Relaxed structures from a DFT study of the aqueous cleavage of the Si-N bond of Si(NHSiH3)2(OH)-NHSiH3 (a cluster model of silicon nitride) by water (helped by NH3); 3 further explicit waters

They can include metastable forms and fragments. Learned potentials proposed many of the starting structures.

The reactants' complex (24 H, 4 N, 5 O and 4 Si atoms, singlet), relaxed in B3LYP-D4 in a continuum of water:
37
pbc="F F F"
O 0.267 -0.167 0.192
Si -1.088 -0.985 0.465
N -1.04 -2.438 -0.478
Si -0.051 -2.732 -1.858
N -1.388 -1.451 2.105
Si -2.246 -0.508 3.266
N -2.415 0.071 0.082
Si -2.336 1.691 -0.493
O 3.801 -0.379 -1.71
N 1.326 1.115 -1.889
O 2.65 -1.197 0.634
O 0.968 1.855 1.722
O 1.516 3.565 -0.346
H 1.282 3.023 0.451
H -1.703 -3.174 -0.237
H -0.607 -3.892 -2.601
H 1.364 -3.049 -1.522
H -0.018 -1.556 -2.767
H -0.891 -2.266 2.464
H -2.002 -1.093 4.611
H -1.804 0.913 3.288
H -3.716 -0.494 3.033
H -3.354 -0.32 0.156
H -3.724 2.155 -0.751
H -1.565 1.824 -1.759
H -1.712 2.624 0.481
H 3.859 -1.133 -2.316
H 3.438 -0.754 -0.866
H 1.442 2.087 -1.545
H 2.254 0.671 -2.029
H 0.812 0.566 -1.128
H 1.714 -0.853 0.493
H 2.562 -2.161 0.678
H 0.658 1.068 1.175
H 0.195 2.113 2.245
H 0.796 1.111 -2.763
H 0.757 4.153 -0.479

The products' complex (24 H, 4 N, 5 O and 4 Si atoms, singlet), relaxed in B3LYP-D4 in a continuum of water:
37
pbc="F F F"
O -1.427 -0.648 0.095
Si 0.022 -1.396 0.26
N 1.275 -0.334 0.777
Si 2.82 -0.055 0.048
N -0.078 -2.651 1.425
Si 1.091 -3.043 2.638
N -0.789 2.262 -0.679
Si 0.121 3.033 0.59
O 0.453 -1.987 -1.207
N -2.568 0.376 2.248
O -0.104 -0.587 -3.46
O -2.706 -0.499 -2.366
O 0.69 1.951 -3.016
H -2.341 -0.555 -1.455
H 1.131 0.133 1.673
H 3.54 -1.328 -0.214
H 3.623 0.767 0.986
H 2.723 0.665 -1.249
H -0.908 -3.246 1.402
H 2.445 -3.249 2.063
H 1.217 -1.984 3.675
H 0.653 -4.297 3.301
H -1.023 1.275 -0.522
H 1.572 2.8 0.391
H -0.146 4.49 0.499
H -0.233 2.557 1.953
H 0.267 -1.468 -2.031
H -3.269 -0.228 2.684
H -3.032 1.262 2.032
H -1.885 -0.265 0.939
H -1.866 0.58 2.963
H 0.235 0.346 -3.37
H 0.245 -0.924 -4.298
H -1.646 2.751 -0.947
H -1.898 -0.54 -2.919
H 0.177 2.114 -2.171
H 1.618 1.923 -2.736

An intermediate (24 H, 4 N, 5 O and 4 Si atoms, singlet), relaxed in B3LYP-D4 in a continuum of water:
37
pbc="F F F"
O 0.204 -1.448 -1.664
Si -0.258 -0.636 -0.191
N -1.468 0.386 -0.978
Si -2.418 -0.181 -2.317
N -0.724 -2.151 0.525
Si -0.512 -3.726 -0.133
N 1.31 0.064 0.107
Si 2.778 -0.283 -0.718
O 0.18 2.388 -2.182
N 0.459 -0.772 3.618
O -0.864 0.195 1.529
O 1.288 3.649 -0.042
O -0.631 2.86 1.733
H 0.5 -0.897 -2.4
H -2.009 0.983 -0.352
H -3.58 0.737 -2.454
H -2.945 -1.56 -2.146
H -1.654 -0.144 -3.589
H -1.157 -2.127 1.444
H -0.988 -4.689 0.9
H -1.297 -3.993 -1.368
H 0.904 -4.069 -0.434
H 1.409 0.687 0.905
H 2.725 0.035 -2.172
H 3.212 -1.703 -0.61
H 3.843 0.56 -0.109
H -0.418 2.968 -2.677
H -0.408 1.703 -1.766
H 1.29 -1.277 3.301
H -0.098 -1.434 4.164
H 0.781 -0.051 4.268
H -0.355 -0.165 2.353
H 2.125 3.2 0.154
H 0.07 3.176 1.106
H 0.939 3.198 -0.854
H -0.797 1.188 1.579
H -1.437 3.328 1.468

An intermediate (24 H, 4 N, 5 O and 4 Si atoms, singlet), relaxed in B3LYP-D4 in a continuum of water:
37
pbc="F F F"
O -2.128 -0.852 -0.243
Si -0.499 -0.251 -0.717
N -0.801 -0.619 -2.407
Si -2.034 -1.656 -3.007
N -0.867 1.384 -0.118
Si -0.06 2.794 -0.722
N 0.212 -1.512 0.313
Si 1.619 -2.385 -0.2
O 1.201 0.333 -1.055
N 2.938 0.977 0.916
O -0.792 1.477 2.73
O 1.252 -0.367 2.743
O -2.591 -0.747 2.463
H -2.86 -0.305 -0.56
H -0.095 -0.364 -3.094
H -2.04 -3.017 -2.401
H -1.792 -1.829 -4.468
H -3.412 -1.113 -2.858
H -1.861 1.544 0.051
H 1.22 3.085 -0.032
H -0.963 3.947 -0.44
H 0.194 2.795 -2.186
H -0.491 -2.121 0.734
H 1.724 -2.565 -1.672
H 2.889 -1.774 0.264
H 1.542 -3.74 0.412
H 2.335 0.77 0.066
H 1.501 0.356 -1.972
H 3.87 0.566 0.805
H 3.028 1.988 1.052
H 2.454 0.546 1.738
H -0.748 1.505 1.738
H -0.907 2.394 3.019
H 0.846 -0.796 1.946
H 0.606 0.342 2.954
H -2.06 0.032 2.719
H -2.432 -0.821 1.489

An intermediate (24 H, 4 N, 5 O and 4 Si atoms, singlet), relaxed in B3LYP-D4 in a continuum of water:
37
pbc="F F F"
O 0.176 1.705 1.29
Si -0.263 0.648 -0.022
N -1.781 1.469 -0.222
Si -2.443 2.624 0.876
N 1.134 1.092 -0.988
Si 2.036 2.541 -0.668
N -0.829 -0.627 -1.605
Si -1.923 -1.947 -1.104
O -0.206 -0.785 0.848
N -0.778 -0.636 3.486
O 3.071 -1.092 -0.808
O 1.496 -2.017 -2.887
O 1.595 -2.771 0.833
H 0.756 1.326 1.962
H -2.375 1.256 -1.019
H -2.596 2.115 2.264
H -1.701 3.909 0.949
H -3.811 2.943 0.373
H 1.134 0.826 -1.972
H 2.885 2.431 0.543
H 2.945 2.728 -1.834
H 1.215 3.774 -0.554
H 0.018 -1.058 -2.018
H -2.688 -2.378 -2.303
H -1.116 -3.084 -0.624
H -2.88 -1.471 -0.087
H 0.028 -0.401 4.07
H -0.4 -0.71 1.841
H -1.477 0.094 3.645
H -1.23 -0.072 -2.369
H -1.168 -1.504 3.861
H 2.675 -1.744 -0.183
H 2.471 -0.314 -0.742
H 1.743 -1.582 -3.716
H 2.163 -1.707 -2.228
H 1.244 -3.506 0.308
H 0.885 -2.075 0.805

An intermediate (24 H, 4 N, 5 O and 4 Si atoms, singlet), relaxed in B3LYP-D4 in a continuum of water:
37
pbc="F F F"
O 1.002 0.449 0.87
Si -0.309 0.032 -0.099
N -1.423 1.016 1.485
Si -3.167 1.328 1.331
N -0.936 1.252 -1.166
Si -0.859 1.169 -2.886
N -1.19 -1.403 0.316
Si -0.825 -2.986 -0.262
O 1.307 -1.164 3.053
N 3.474 1.624 -2.506
O 0.549 -0.807 -1.351
O 3.46 0.166 -0.209
O -1.299 -0.87 3.866
H 1.895 0.318 0.456
H -1.255 0.441 2.327
H -3.728 1.768 2.631
H -3.821 0.072 0.906
H -3.355 2.391 0.322
H -1.426 2.065 -0.801
H 0.511 1.282 -3.453
H -1.468 -0.065 -3.449
H -1.638 2.329 -3.403
H -1.912 -1.377 1.03
H 0.565 -3.432 0.019
H -1.735 -3.913 0.47
H -1.078 -3.189 -1.712
H 1.217 -0.589 2.251
H 1.503 -2.047 2.705
H 2.618 1.453 -3.041
H 3.493 2.626 -2.299
H 4.258 1.441 -3.137
H -0.909 1.888 1.65
H 1.461 -0.53 -1.514
H 3.497 0.681 -1.081
H 3.705 -0.744 -0.435
H -0.364 -1.074 3.617
H -1.817 -1.6 3.496
